Relaxed surfaces of MnGa3Ir4 (Im-3m)

Miller indices refer to the conventional cell with roughly a = 6.0 Å. A slab's termination, or an adsorbate's site, needn't be the most stable one. Unless it was free, the lattice is the bulk crystal's, which may come from another functional.

A (110) slab (18 Ga, 24 Ir and 6 Mn atoms), relaxed in r2SCAN with the first 16 atoms held:
48
Lattice="6.049 0 0 0 8.5545 0 0 0 25.0132" pbc="T T F"
Ir 1.512 0 11.437
Ir 4.537 0 11.437
Ga 0 2.139 11.437
Ga 3.024 2.139 11.437
Ir 1.512 4.277 11.437
Ir 4.537 4.277 11.437
Ga 0 6.416 11.437
Ga 3.024 6.416 11.437
Ga 0 0 13.576
Mn 3.024 0 13.576
Ir 1.512 2.139 13.576
Ir 4.537 2.139 13.576
Mn 0 4.277 13.576
Ga 3.024 4.277 13.576
Ir 1.512 6.416 13.576
Ir 4.537 6.416 13.576
Ga 0 2.068 7.017
Ga 3.024 2.209 7.017
Ga 3.024 6.345 7.017
Ga 0 6.487 7.017
Ir 1.584 0 7.261
Ir 4.465 0 7.261
Ir 1.441 4.277 7.261
Ir 4.608 4.277 7.261
Mn 0 0 9.246
Mn 3.024 4.277 9.246
Ga 3.024 0 9.312
Ga 0 4.277 9.312
Ir 1.512 2.139 9.36
Ir 4.537 2.139 9.36
Ir 1.512 6.416 9.36
Ir 4.537 6.416 9.36
Ir 1.488 0 15.69
Ir 4.561 0 15.69
Ga 3.024 2.113 15.693
Ga 0 2.164 15.693
Ir 1.537 4.277 15.69
Ir 4.512 4.277 15.69
Ga 0 6.391 15.693
Ga 3.024 6.441 15.693
Ir 1.512 2.139 17.69
Ir 4.537 2.139 17.69
Ir 1.512 6.416 17.69
Ir 4.537 6.416 17.69
Mn 0 0 18.044
Ga 3.024 0 18.035
Ga 0 4.277 18.035
Mn 3.024 4.277 18.044

A (211) slab (30 Ga, 40 Ir and 10 Mn atoms), relaxed in r2SCAN:
80
Lattice="8.5545 0 0 0 10.4771 0 0 0 26.6674" pbc="T T F"
Ga 6.467 1.626 7.213
Ga 6.467 6.865 7.213
Ir 6.306 4.312 7.485
Ir 6.306 9.551 7.485
Mn 0.068 5.194 8.222
Mn 0.068 10.433 8.222
Ga 4.13 0.025 8.287
Ga 4.13 5.263 8.287
Ir 4.355 2.573 8.489
Ir 4.355 7.812 8.489
Ir 8.461 2.557 8.558
Ir 8.461 7.796 8.558
Ga 2.141 3.479 9.315
Ga 2.141 8.718 9.315
Ir 2.132 0.857 9.612
Ir 2.132 6.095 9.612
Ga 6.403 3.426 9.748
Ga 6.403 8.664 9.748
Ir 6.439 0.793 9.751
Ir 6.439 6.031 9.751
Mn 4.272 1.731 10.844
Mn 4.272 6.97 10.844
Ga 0.032 1.742 10.902
Ir 0.056 4.375 10.862
Ir 4.25 4.356 10.891
Ga 0.032 6.98 10.902
Ir 0.056 9.613 10.862
Ir 4.25 9.595 10.891
Ga 2.152 0.004 12.067
Ir 2.167 2.629 12.098
Ir 6.419 2.592 12.134
Ga 2.152 5.243 12.067
Ga 6.435 5.205 12.112
Ir 6.419 7.83 12.134
Ir 2.167 7.867 12.098
Ga 6.435 10.443 12.112
Ir 0.037 0.873 13.334
Ir 4.271 0.873 13.334
Mn 0.029 3.492 13.334
Ga 4.278 3.492 13.334
Ir 0.037 6.112 13.334
Ir 4.271 6.112 13.334
Mn 0.029 8.731 13.334
Ga 4.278 8.731 13.334
Ir 6.419 4.393 14.534
Ir 6.419 9.632 14.534
Ga 2.152 1.742 14.6
Ga 6.435 1.78 14.556
Ir 2.167 4.356 14.57
Ga 2.152 6.981 14.6
Ga 6.435 7.019 14.556
Ir 2.167 9.594 14.57
Ga 0.032 0.004 15.766
Mn 4.272 0.015 15.823
Ir 0.056 2.61 15.805
Ir 4.25 2.628 15.777
Ga 0.032 5.243 15.766
Mn 4.272 5.254 15.823
Ir 0.056 7.849 15.805
Ir 4.25 7.867 15.777
Ir 6.439 0.953 16.917
Ga 6.403 3.559 16.919
Ir 6.439 6.192 16.917
Ga 6.403 8.798 16.919
Ir 2.132 0.889 17.055
Ir 2.132 6.128 17.055
Ga 2.141 3.506 17.352
Ga 2.141 8.744 17.352
Ir 8.461 4.427 18.109
Ir 8.461 9.666 18.109
Ir 4.355 4.412 18.178
Ir 4.355 9.65 18.178
Ga 4.13 1.722 18.381
Mn 0.068 1.79 18.446
Mn 0.068 7.029 18.446
Ga 4.13 6.96 18.381
Ir 6.306 2.672 19.183
Ir 6.306 7.911 19.183
Ga 6.467 0.12 19.454
Ga 6.467 5.358 19.454
